Relaxed structures: amorphous Si52Al37P11 oxide

A learned potential made each cell by melting and quenching, and DFT then relaxed it at 0 K.

A cell of the glass, with its volume free (Al12O64P4Si18), relaxed in r2SCAN+rVV10:
98
Lattice="11.0836 0 0 0 11.0836 0 0 0 11.0836" pbc="T T T"
O 2.58 10.086 0.302
O 5.908 2.008 0.36
Al 7.621 2.166 0.437
O 2.162 3.573 0.404
Si 9.631 6.651 0.62
O 8.198 7.647 0.569
O 1.1 1.185 0.687
O 9.134 10.112 0.808
O 4.524 4.698 1.036
O 6 9.411 1.085
Si 1.939 0.031 1.441
O 5.133 7.038 1.62
Al 6.765 7.729 1.658
O 8.467 2.533 1.843
O 10.308 6.15 1.962
P 4.496 5.768 2.136
O 7.099 0.368 2.272
O 3.185 0.662 2.284
P 6.315 10.159 2.362
O 7.42 6.237 2.482
Al 9.08 9.74 2.493
O 3.089 5.894 2.601
O 0.89 10.515 2.568
O 9.981 8.434 3.003
O 7.368 9.107 2.957
Al 8.27 1.459 3.141
O 9.564 0.186 3.284
O 5.354 5.211 3.348
O 5.15 10.338 3.318
Si 10.509 6.965 3.385
Si 3.849 0.271 3.703
P 6.867 5.581 3.739
O 0.917 6.934 3.875
Si 0.062 11.042 3.879
O 7.494 4.276 4.149
Al 2.516 6.521 4.157
O 0.61 1.378 4.411
O 9.587 6.288 4.497
O 3.537 7.848 4.471
O 2.856 10.392 4.515
O 4.376 1.486 4.578
O 7.704 1.782 4.762
O 6.841 6.609 4.869
O 10.814 9.972 5.057
O 2.854 5.246 5.307
Si 3.153 9.06 5.433
O 10.009 3.091 5.453
Al 8.319 3.426 5.558
Al 8.448 6.683 5.67
Si 0.248 2.266 5.764
O 1.497 3.335 6.063
Al 7.441 0.843 6.255
Al 4.284 1.633 6.317
O 4.445 9.366 6.337
P 2.695 4.245 6.415
O 8.869 8.264 6.41
O 1.914 8.802 6.378
Si 9.86 9.693 6.352
O 8.68 10.778 6.432
O 8.249 5.06 6.492
O 3.952 3.401 6.588
O 5.742 0.438 6.753
O 0.229 1.255 7.002
O 7.738 2.394 7.131
O 3.086 0.874 7.215
Si 5.229 10.041 7.534
O 2.364 5.019 7.717
O 10.721 9.446 7.666
O 6.549 9.217 7.757
Al 1.276 8.969 7.949
Al 1.596 0.99 8.039
Si 8.196 5.175 8.133
Al 8.004 8.428 8.071
O 8.041 6.726 8.413
O 9.554 4.36 8.534
Si 7.233 2.676 8.676
O 6.971 4.287 8.718
O 1.732 7.508 8.738
O 5.835 1.857 8.821
O 1.83 10.445 8.927
Si 1.925 5.974 9.018
O 4.39 9.958 8.969
O 1.515 2.155 9.307
O 8.615 9.288 9.425
O 0.584 5.324 9.619
O 8.184 2.234 9.895
O 4.256 3.451 9.917
Si 10.344 4.48 9.938
Si 3.183 10.549 9.904
Si 4.934 2.014 10.169
O 3.067 5.748 10.159
O 3.757 0.93 10.29
Si 1.13 2.486 10.81
O 10.732 3.17 10.782
O 9.296 5.364 10.82
Si 9.143 8.923 10.84
Si 3.43 4.376 10.912
O 10.413 7.874 10.925

A cell of the glass, with its volume free (Al14O67P4Si18), relaxed in r2SCAN+rVV10:
103
Lattice="11.2207 0 0 0 11.2207 0 0 0 11.2207" pbc="T T T"
O 8.338 7.483 0.012
Si 5.276 2.479 0.193
O 10.184 3.325 0.188
O 2.653 5.276 0.337
Al 8.5 10.481 0.453
O 6.776 10.801 0.654
O 8.933 0.968 0.781
O 6.793 2.568 0.769
P 5.57 9.93 0.938
O 8.529 5.133 0.989
Si 2.462 6.737 0.974
O 4.245 10.745 1.024
O 4.314 2.075 1.433
Si 8.15 6.631 1.363
O 3.994 7.218 1.437
Si 9.548 4.003 1.467
Si 7.834 1.809 1.748
O 1.138 6.886 1.783
O 9.326 9.669 1.757
Si 3.801 0.714 2.141
O 6.761 6.76 2.094
O 5.762 9.228 2.254
O 8.78 2.938 2.423
O 9.474 7.104 2.384
O 2.259 0.73 2.495
O 10.533 4.615 2.65
Al 5.325 7.567 2.673
Al 11.121 6.306 2.819
O 7.154 1.051 2.98
Si 9.588 8.704 2.976
O 4.669 0.391 3.46
O 1.417 3.318 3.633
Al 1.456 1.555 3.81
O 10.984 8.539 3.762
O 10.882 1.514 3.947
O 8.292 8.733 3.995
Al 10.749 3.294 4.054
Si 6.082 0.69 4.164
O 0.78 6.221 4.326
O 4.839 7.705 4.271
O 3.449 4.957 4.593
O 9.106 10.95 4.634
Al 1.714 4.682 4.787
O 6.649 10.463 4.765
Al 0.875 7.851 4.974
P 8.063 9.902 4.999
O 5.955 1.727 5.338
O 2.093 0.962 5.376
Al 9.667 1.238 5.428
O 9.39 3.026 5.364
O 2.484 8.089 5.411
O 0.165 4.123 5.496
Si 4.084 7.932 5.672
Si 3.883 5.092 6.141
O 0.773 10.038 6.247
O 8.227 9.338 6.375
Si 1.114 0.485 6.52
O 4.597 9.198 6.517
O 10.953 1.209 6.606
O 4.403 6.566 6.552
O 10.984 7.876 6.642
Si 10.266 3.84 6.733
O 2.255 5.064 6.674
O 4.612 3.845 6.788
O 8.478 0.826 6.928
Al 5.436 2.334 6.89
O 9.802 5.485 6.875
P 0.119 9.256 7.405
O 4.539 0.957 7.705
Si 10.452 6.596 7.779
Al 5.137 10.222 7.754
Al 8.357 10.449 7.83
O 9.221 3.257 7.861
O 0.373 3.643 7.856
O 6.715 2.539 8.01
O 10.155 9.973 7.957
O 1.58 0.336 8.104
Si 8.209 2.04 8.051
Si 1.474 4.762 8.091
O 6.732 10.336 8.315
O 1.118 8.83 8.446
O 0.624 6.133 8.485
O 9.479 7.398 8.789
O 2.64 4.417 9.149
O 4.068 10.306 9.201
Si 4.171 0.689 9.296
O 8.667 1.309 9.437
P 1.416 0.603 9.623
O 2.746 1.345 9.913
O 4.453 6.285 9.901
O 0.214 1.412 9.984
O 8.865 9.716 10.143
Si 9.424 8.184 10.238
Al 1.159 8.826 10.211
O 5.257 1.34 10.273
Si 3.659 4.933 10.297
O 1.383 10.54 10.431
Al 9.836 1.851 10.582
O 4.746 3.844 10.76
Al 4.288 7.72 10.794
O 10.919 8.172 10.817
O 2.483 7.897 10.922
O 5.461 8.927 11.013

A cell of the glass, with its volume free (Al12O64P4Si18), relaxed in r2SCAN+rVV10:
98
Lattice="10.8644 0 0 0 10.8644 0 0 0 10.8644" pbc="T T T"
O 2.33 2.295 0.113
Al 6.047 3.662 0.223
O 4.913 2.263 0.355
Si 9.345 5.127 0.439
O 7.875 5.787 0.413
Si 7.128 7.212 0.405
O 2.189 4.939 0.487
O 10.511 6.279 0.45
Si 4.49 6.299 0.935
Al 3.311 3.336 1.018
O 4.684 4.636 0.976
O 7.98 8.361 1.141
O 7.328 3.111 1.193
O 0.534 10.808 1.188
O 4.609 10.737 1.28
O 5.873 6.93 1.423
O 9.495 4.359 1.844
Al 2.066 5.409 2.163
O 3.413 6.632 2.194
O 9.123 10.36 2.197
O 6.756 10.397 2.382
Si 8.269 3.45 2.452
Si 7.98 9.282 2.475
Si 10.651 10.388 2.583
O 2.669 3.801 2.735
P 5.256 10.341 2.651
O 4.938 8.9 2.954
O 9.005 2.184 3.114
O 0.783 6.034 3.098
O 0.171 8.927 3.139
O 0.147 0.637 3.644
O 7.394 4.187 3.6
Al 3.776 7.794 3.629
O 4.92 0.451 3.766
O 8.045 8.519 3.86
O 2.571 8.944 3.958
Si 10.141 1.882 4.225
O 0.411 2.978 4.404
Al 2.043 3.45 4.418
Si 1.09 8.797 4.471
P 0.604 5.94 4.626
O 10.046 5.575 4.936
Si 6.807 3.905 5.104
O 3.976 6.897 5.076
O 5.415 4.782 5.243
O 1.722 5.042 5.157
O 0.854 7.346 5.208
Al 5.885 0.723 5.32
O 6.424 2.351 5.285
O 3.1 2.561 5.532
Al 7.445 8.602 5.51
O 9.316 1.537 5.574
O 0.629 9.853 5.56
O 6.715 10.156 5.679
O 6.458 7.221 5.784
Si 5.216 6.265 5.857
O 7.792 4.586 6.187
Al 8.993 5.819 6.338
O 8.796 7.667 6.567
O 4.501 0.859 6.744
P 3.659 2.205 6.888
Si 0.768 10.124 7.14
Si 9.548 1.569 7.183
O 10.832 0.612 7.439
O 4.662 3.284 7.359
O 2.313 10.167 7.522
O 10.076 3.015 7.606
O 5.014 6.013 7.603
O 9.989 5.552 7.717
O 10.809 8.925 7.867
O 2.615 2.016 7.961
Si 9.271 8.386 7.992
Al 3.955 10.304 7.954
O 8.279 1.24 8.093
O 4.756 8.846 8.098
O 8.137 9.451 8.279
Si 4.784 4.551 8.403
Si 10.25 4.245 8.583
O 3.327 4.725 9.036
Al 5.115 7.467 8.992
O 0.914 4.168 9.125
Al 8.032 0.004 9.274
O 9.484 7.459 9.323
O 5.941 4.26 9.448
O 1.384 6.716 9.491
O 3.967 0.382 9.577
Al 2.364 1.332 9.601
O 1.125 0.112 9.723
Si 1.958 5.204 9.736
O 6.634 7.544 9.797
O 9.402 4.195 9.98
Si 0.011 7.33 10.127
O 6.554 0.299 10.213
O 9.557 10.675 10.281
O 4.1 6.871 10.35
P 0.115 10.345 10.638
O 0.377 8.812 10.718
Si 5.114 0.69 10.764

A cell of the glass, with its volume free (Al13O63P3Si18), relaxed in r2SCAN+rVV10:
97
Lattice="10.9323 0 0 0 10.9323 0 0 0 10.9323" pbc="T T T"
O 10.877 6.556 0.046
O 8.198 10.524 0.143
O 10.695 9.37 0.192
Si 0.08 4.989 0.298
O 3.701 4.651 0.372
P 4.583 9.178 0.351
O 6.063 9.037 0.456
O 8.397 7.935 0.688
Si 5.244 4.708 0.787
O 3.906 7.903 0.978
Si 7.617 9.292 0.983
O 4.059 10.438 1.023
Si 2.466 0.118 1.095
O 5.735 3.446 1.643
O 5.416 6.066 1.747
O 0.313 4.519 1.831
Si 0.125 9.49 1.819
O 1.709 9.82 1.829
O 2.399 1.436 1.918
O 7.746 1.734 2.142
O 10.143 10.793 2.127
P 4.521 7.179 2.292
O 7.463 9.832 2.542
O 10.745 8.158 2.627
Al 8.557 0.332 2.701
Si 6.819 2.884 2.728
O 5.362 8.249 2.911
O 7.733 4.175 3.134
O 3.369 6.641 3.072
Si 0.73 4.036 3.304
Al 2.393 1.627 3.65
O 2.139 3.38 3.651
O 10.474 3.057 3.881
Al 10.833 7.069 3.93
O 0.844 5.559 4.015
O 3.881 0.817 4.098
O 6.054 2.357 4.068
O 9.027 6.254 4.24
Al 6.237 9.078 4.232
O 9.059 0.761 4.429
O 0.954 0.948 4.461
Si 8.035 4.897 4.528
Al 2.479 6.224 4.557
Si 10.49 1.66 4.743
O 7.744 8.509 4.79
Si 5.231 1.182 4.851
O 6.39 10.809 4.899
O 1.576 7.747 4.957
O 6.715 5.491 5.239
O 5.048 8.203 5.363
Si 8.658 7.427 5.453
O 10.237 7.883 5.45
O 8.786 4.034 5.644
Al 7.986 0.262 5.846
O 3.166 5.434 5.86
O 10.165 1.876 6.346
O 4.957 1.494 6.377
Si 0.731 7.911 6.382
P 4.807 7.954 6.84
O 8.787 10.008 6.82
O 7.566 1.667 6.923
Al 6.96 5.819 6.944
O 8.353 6.842 6.88
Al 8.625 3.117 7.064
O 0.409 9.274 7.206
O 0.99 6.636 7.295
O 3.374 7.714 7.278
Al 2.657 6.019 7.397
O 5.643 6.834 7.456
O 5.243 9.311 7.466
Al 5.943 1.646 7.766
Si 9.87 9.56 7.926
Al 10.682 1.518 7.986
O 7.495 4.458 8.007
O 1.374 1.735 8.242
O 3.429 0.239 8.397
O 9.647 2.861 8.535
O 5.487 3.059 8.63
Si 4.732 10.285 8.644
O 10.13 0.023 8.816
O 3.111 5.074 8.751
O 5.961 0.308 8.912
O 9.492 8.415 8.961
Si 2.486 1.251 9.25
Si 6.653 3.856 9.329
O 4.227 9.174 9.81
O 3.176 2.563 9.876
Si 2.815 4.15 10.01
O 7.635 2.81 10.093
Si 9.246 2.903 10.17
O 1.248 4.279 10.38
O 6.167 4.968 10.404
O 1.964 0.309 10.5
Al 9.819 7.854 10.581
Al 9.826 10.918 10.648
O 10.044 1.696 10.821
O 9.595 4.34 10.766

A cell of the glass, with its volume free (Al12O64P4Si18), relaxed in r2SCAN+rVV10:
98
Lattice="10.9206 0 0 0 10.9206 0 0 0 10.9206" pbc="T T T"
O 5.003 2.128 0.038
O 9.757 4.074 0.137
O 3.778 4.853 0.184
O 6.702 7.968 0.219
O 2.084 8.747 0.21
O 0.295 6.1 0.53
O 3.748 10.755 0.558
O 2.502 2.857 0.747
O 7.832 10.367 0.702
Al 8.568 3.621 1.344
O 6.707 3.662 1.252
Si 5.277 7.749 1.256
Si 2.901 9.6 1.323
P 3.204 4.058 1.353
Si 5.589 2.506 1.469
O 5.394 6.228 1.716
Al 7.8 8.775 1.684
Al 7.863 0.753 2.028
O 8.877 2.099 2.037
O 3.952 8.517 1.959
O 6.183 1.239 2.219
O 4.406 3.47 2.201
O 2.336 4.923 2.227
O 8.179 5.173 2.191
Al 0.96 6.064 2.175
Al 6.372 5.043 2.424
O 8.875 7.634 2.439
O 6.225 8.582 2.453
O 2.081 10.353 2.474
O 1.313 7.605 2.87
O 10.546 5.525 3.114
Si 9.097 6.179 3.133
O 8.171 10.237 3.098
Al 5.268 8.768 3.946
Si 2.589 10.449 4.014
O 6.209 4.71 4.099
O 4.232 10.189 4.137
Si 1.385 7.77 4.462
O 8.439 5.963 4.625
O 4.844 7.211 4.565
P 7.905 10.129 4.634
O 2.631 0.961 4.71
O 1.859 9.28 4.851
O 6.529 9.613 4.942
O 2.327 6.609 5.051
O 8.873 9.076 5.144
O 8.196 0.612 5.163
O 5.805 1.644 5.195
Si 7.354 4.872 5.214
O 10.909 7.618 5.274
Al 4.297 0.845 5.366
O 7.905 3.329 5.473
Si 3.822 6.613 5.677
Si 7.247 1.875 5.845
O 3.929 5.042 6.241
Si 9.83 8.286 6.211
O 3.526 2.269 6.681
O 6.895 5.492 6.666
O 3.898 7.641 6.893
O 4.133 10.695 6.856
Si 3.993 3.731 7.185
O 9.222 7.141 7.177
O 10.187 9.501 7.234
O 7.382 1.602 7.402
O 1.199 0.84 7.649
Al 2.956 0.847 7.643
Al 4.444 9.086 7.629
O 5.503 3.614 7.738
Si 6.546 4.81 8.103
O 9.952 1.968 8.275
O 5.897 8.518 8.439
O 3.173 4.011 8.627
Al 8.254 2.405 8.659
P 0.21 1.162 8.774
O 7.776 4.076 8.81
Si 9.197 6.914 8.781
Si 9.691 9.636 8.768
O 3.255 9.391 8.902
O 8.158 10.099 8.969
O 5.494 5.844 9.066
O 10.131 5.674 9.216
O 7.674 6.726 9.213
O 3.391 1.355 9.283
O 2.541 6.767 9.296
O 10.653 10.748 9.432
Al 3.706 5.511 9.499
O 9.848 8.218 9.517
Si 6.203 7.437 9.565
O 5.775 10.853 9.848
O 0.916 1.82 9.913
Al 2.238 2.949 9.903
O 1.091 4.331 9.935
Si 2.981 8.172 9.902
Si 7.381 0.035 10.102
O 7.872 1.558 10.153
Si 4.456 0.731 10.362
P 10.797 5.024 10.462
O 4.517 7.675 10.561
